Relaxed structures: P21/c NdS2(100) on P63/mmc MoSe2(0001)

3 cells of NdS2(100) on 10 of MoSe2(0001), with [011] along [5-4-10]; the film is strained by +0.7% and −3.1% in the plane and +1.1% along its normal. The learned potential PET-MAD placed the film on the substrate, for up to three pairs of terminations. DFT then relaxed up to 6 Å on each side of the interface, with the rest of the substrate held and the rest of the film rigid, and the same atoms of each slab alone.

The interface (40 Mo, 36 Nd, 72 S and 80 Se atoms), relaxed in r2SCAN+rVV10:
228
Lattice="-1.655 8.5995 0 -9.9299 -5.733 0 0 0 64" pbc="T T F"
Se -9.925 -1.911 7.505
Se -6.615 -1.911 7.505
Se -8.27 0.955 7.505
Se -4.96 0.955 7.505
Se -1.65 0.955 7.505
Se -9.925 3.822 7.505
Se -6.615 3.822 7.505
Se -3.305 3.822 7.505
Se -4.96 6.688 7.505
Se -1.65 6.688 7.505
Mo -9.927 -3.823 9.16
Mo -8.272 -0.956 9.16
Mo -4.962 -0.956 9.16
Mo -9.927 1.91 9.16
Mo -6.617 1.91 9.16
Mo -3.307 1.91 9.16
Mo -8.272 4.777 9.16
Mo -4.962 4.777 9.16
Mo -1.652 4.777 9.16
Mo -3.307 7.643 9.16
Se -9.928 -1.913 10.809
Se -6.617 -1.912 10.809
Se -8.273 0.954 10.809
Se -4.963 0.954 10.809
Se -1.653 0.954 10.809
Se -9.928 3.82 10.809
Se -6.617 3.821 10.809
Se -3.308 3.82 10.809
Se -4.963 6.687 10.809
Se -1.653 6.687 10.809
Se -9.93 -3.822 14.093
Se -6.62 -3.822 14.093
Se -8.275 -0.956 14.093
Se -4.965 -0.956 14.093
Se -1.655 -0.956 14.093
Se -9.93 1.911 14.093
Se -6.62 1.911 14.093
Se -3.31 1.911 14.093
Se -4.965 4.777 14.093
Se -1.655 4.778 14.093
Mo -8.275 -4.777 15.753
Mo -9.93 -1.911 15.753
Mo -6.62 -1.911 15.753
Mo -3.31 -1.911 15.753
Mo -8.275 0.955 15.753
Mo -4.965 0.955 15.753
Mo -1.655 0.956 15.753
Mo -6.62 3.822 15.753
Mo -3.31 3.822 15.753
Mo -1.655 6.689 15.753
Se -9.93 -3.822 17.412
Se -6.62 -3.822 17.412
Se -8.275 -0.956 17.412
Se -4.965 -0.956 17.412
Se -1.655 -0.956 17.412
Se -9.93 1.911 17.412
Se -6.62 1.911 17.412
Se -3.31 1.911 17.412
Se -4.965 4.777 17.412
Se -1.655 4.778 17.412
Se -8.275 -4.777 20.656
Se -9.93 -1.911 20.656
Se -6.62 -1.911 20.656
Se -3.31 -1.911 20.656
Se -8.275 0.955 20.656
Se -4.965 0.955 20.656
Se -1.655 0.956 20.656
Se -6.62 3.822 20.656
Se -3.31 3.822 20.656
Se -1.655 6.689 20.656
Mo -9.93 -3.822 22.316
Mo -6.62 -3.822 22.316
Mo -8.275 -0.956 22.316
Mo -4.965 -0.956 22.316
Mo -1.655 -0.956 22.316
Mo -9.93 1.911 22.316
Mo -6.62 1.911 22.316
Mo -3.31 1.911 22.316
Mo -4.965 4.777 22.316
Mo -1.655 4.778 22.316
Se -8.275 -4.777 23.975
Se -9.93 -1.911 23.975
Se -6.62 -1.911 23.975
Se -3.31 -1.911 23.975
Se -8.275 0.955 23.975
Se -4.965 0.955 23.975
Se -1.655 0.956 23.975
Se -6.62 3.822 23.975
Se -3.31 3.822 23.975
Se -1.655 6.689 23.975
Se -9.918 -3.814 27.218
Se -8.256 -0.946 27.22
Se -4.953 -0.946 27.219
Se -9.917 1.912 27.216
Se -6.6 1.916 27.221
Se -3.292 1.92 27.223
Se -8.264 4.782 27.217
Se -4.951 4.778 27.218
Se -1.636 4.78 27.219
Se -3.301 7.648 27.217
Mo -9.907 -1.904 28.877
Mo -6.604 -1.906 28.875
Mo -8.258 0.965 28.876
Mo -4.944 0.964 28.881
Mo -1.64 0.96 28.877
Mo -9.923 3.823 28.869
Mo -6.609 3.825 28.874
Mo -3.291 3.831 28.879
Mo -4.959 6.689 28.87
Mo -1.645 6.691 28.87
Se -9.914 -3.816 30.531
Se -8.246 -0.939 30.532
Se -4.951 -0.948 30.532
Se -9.926 1.912 30.526
Se -6.597 1.92 30.535
Se -3.281 1.925 30.537
Se -8.274 4.775 30.527
Se -4.957 4.778 30.529
Se -1.626 4.786 30.531
Se -3.309 7.638 30.526
S -5.416 -2.864 33.768
S -9.322 -1.935 33.781
S -0.584 0.019 33.797
S -4.467 0.965 33.801
S -8.317 1.923 33.799
S -3.234 4.77 33.777
Nd -2.889 -1.509 34.593
Nd -6.751 -0.558 34.59
Nd -10.614 0.397 34.593
Nd -2.105 2.372 34.649
Nd -8.178 -4.321 34.66
Nd -5.966 3.326 34.653
S -10.236 -3.625 36.841
S -4.538 -0.9 36.82
S -8.399 0.053 36.819
S -4.164 3.064 36.838
S -8.022 4.019 36.836
S -2.331 6.743 36.82
S -7.145 -2.556 36.852
S -2.877 0.431 36.868
S -6.739 1.385 36.868
S -10.598 2.34 36.87
S -1.08 4.133 36.858
S -4.939 5.089 36.856
Nd -5.377 -2.843 39.073
Nd -9.238 -1.888 39.073
Nd -0.665 0.075 39.104
Nd -4.527 1.03 39.104
Nd -8.389 1.986 39.104
Nd -3.17 4.801 39.073
S -2.996 -1.423 39.846
S -6.857 -0.468 39.846
S -10.719 0.488 39.846
S -8.036 -4.274 39.866
S -1.968 2.414 39.866
S -5.83 3.37 39.866
S -5.47 -2.858 42.001
S -9.331 -1.903 42.001
S -0.585 0.023 42.019
S -4.447 0.979 42.019
S -8.309 1.934 42.019
S -3.263 4.786 42.001
Nd -8.129 -4.289 42.794
Nd -2.917 -1.474 42.761
Nd -6.778 -0.518 42.761
Nd -10.64 0.437 42.761
Nd -2.061 2.399 42.794
Nd -5.923 3.355 42.794
S -10.237 -3.611 45.016
S -7.136 -2.566 45.038
S -4.545 -0.885 45.006
S -8.406 0.071 45.006
S -2.895 0.445 45.049
S -6.756 1.4 45.049
S -10.618 2.356 45.049
S -4.169 3.078 45.016
S -8.03 4.034 45.016
S -1.067 4.123 45.038
S -4.929 5.078 45.038
S -2.338 6.759 45.006
Nd -5.376 -2.841 47.261
Nd -9.238 -1.885 47.261
Nd -0.665 0.077 47.292
Nd -4.526 1.033 47.292
Nd -8.388 1.988 47.292
Nd -3.169 4.803 47.261
S -2.995 -1.421 48.034
S -6.857 -0.465 48.034
S -10.718 0.49 48.034
S -8.036 -4.272 48.054
S -1.967 2.417 48.054
S -5.829 3.372 48.054
S -5.469 -2.856 50.189
S -9.331 -1.9 50.189
S -0.585 0.026 50.207
S -4.446 0.981 50.207
S -8.308 1.937 50.207
S -3.262 4.788 50.189
Nd -2.916 -1.471 50.949
Nd -6.778 -0.516 50.949
Nd -10.639 0.44 50.949
Nd -8.129 -4.287 50.981
Nd -2.06 2.402 50.981
Nd -5.922 3.357 50.981
S -4.548 -0.863 53.248
S -8.41 0.092 53.248
S -2.341 6.781 53.248
S -10.233 -3.598 53.258
S -7.129 -2.568 53.275
S -2.902 0.446 53.291
S -6.763 1.401 53.291
S -10.625 2.357 53.291
S -4.165 3.091 53.258
S -8.027 4.046 53.258
S -1.061 4.12 53.275
S -4.922 5.076 53.275
Nd -5.353 -2.827 55.524
Nd -9.215 -1.872 55.524
Nd -3.147 4.817 55.524
Nd -0.68 0.095 55.57
Nd -4.542 1.051 55.57
Nd -8.403 2.006 55.57
S -8.059 -4.259 56.423
S -2.984 -1.42 56.397
S -6.845 -0.465 56.397
S -10.707 0.491 56.397
S -1.991 2.43 56.423
S -5.852 3.385 56.423

The strained slab of P21/c NdS2(100) alone (36 Nd and 72 S atoms), relaxed in r2SCAN+rVV10:
108
Lattice="-1.655 8.5995 0 -9.9299 -5.733 0 0 0 35.84" pbc="T T F"
S -5.413 -2.87 6.639
S -9.274 -1.914 6.639
S -3.206 4.774 6.639
S -0.585 0.017 6.665
S -4.446 0.973 6.665
S -8.308 1.928 6.665
Nd -8.171 -4.316 7.545
Nd -2.87 -1.515 7.488
Nd -6.732 -0.559 7.488
Nd -10.593 0.396 7.488
Nd -2.103 2.372 7.545
Nd -5.964 3.328 7.545
S -10.222 -3.623 9.728
S -7.136 -2.555 9.748
S -4.528 -0.898 9.711
S -8.39 0.057 9.711
S -4.154 3.065 9.728
S -8.015 4.021 9.728
S -1.067 4.134 9.747
S -4.929 5.089 9.748
S -2.321 6.746 9.711
S -2.866 0.432 9.761
S -6.728 1.388 9.761
S -10.59 2.344 9.761
Nd -5.365 -2.842 11.966
Nd -9.227 -1.887 11.966
Nd -0.654 0.076 11.997
Nd -4.516 1.031 11.997
Nd -8.378 1.987 11.997
Nd -3.159 4.802 11.966
S -2.985 -1.422 12.739
S -6.846 -0.467 12.739
S -10.708 0.489 12.739
S -8.025 -4.273 12.758
S -1.957 2.415 12.758
S -5.819 3.371 12.758
S -5.458 -2.857 14.894
S -9.32 -1.902 14.894
S -0.574 0.024 14.911
S -4.436 0.98 14.911
S -8.298 1.935 14.911
S -3.252 4.787 14.894
Nd -8.118 -4.288 15.686
Nd -2.905 -1.473 15.654
Nd -6.767 -0.517 15.654
Nd -10.629 0.438 15.654
Nd -2.05 2.4 15.686
Nd -5.911 3.356 15.686
S -10.226 -3.61 17.909
S -7.124 -2.565 17.93
S -4.534 -0.884 17.898
S -8.395 0.072 17.898
S -2.884 0.446 17.941
S -6.745 1.401 17.941
S -10.607 2.357 17.941
S -4.158 3.079 17.909
S -8.019 4.035 17.909
S -1.056 4.124 17.93
S -4.918 5.079 17.93
S -2.327 6.76 17.898
Nd -5.365 -2.84 20.153
Nd -9.226 -1.884 20.153
Nd -0.654 0.078 20.184
Nd -4.515 1.034 20.184
Nd -8.377 1.989 20.184
Nd -3.158 4.805 20.153
S -8.025 -4.271 20.946
S -2.984 -1.42 20.926
S -6.846 -0.464 20.926
S -10.707 0.491 20.926
S -1.956 2.418 20.946
S -5.818 3.373 20.946
S -5.458 -2.855 23.081
S -9.319 -1.899 23.081
S -0.574 0.027 23.099
S -4.435 0.982 23.099
S -8.297 1.938 23.099
S -3.251 4.789 23.081
Nd -2.905 -1.47 23.841
Nd -6.766 -0.515 23.841
Nd -10.628 0.441 23.841
Nd -8.117 -4.286 23.873
Nd -2.049 2.403 23.873
Nd -5.911 3.358 23.873
S -4.537 -0.862 26.14
S -8.399 0.093 26.14
S -2.33 6.782 26.14
S -10.222 -3.597 26.151
S -7.118 -2.567 26.168
S -2.891 0.447 26.183
S -6.752 1.402 26.183
S -10.614 2.358 26.183
S -4.154 3.092 26.151
S -8.016 4.047 26.151
S -1.049 4.121 26.168
S -4.911 5.077 26.168
Nd -5.342 -2.826 28.416
Nd -9.204 -1.871 28.416
Nd -3.135 4.818 28.416
Nd -0.669 0.096 28.463
Nd -4.53 1.052 28.463
Nd -8.392 2.007 28.463
S -8.048 -4.258 29.315
S -2.973 -1.419 29.289
S -6.834 -0.464 29.289
S -10.696 0.492 29.289
S -1.98 2.431 29.315
S -5.841 3.386 29.315
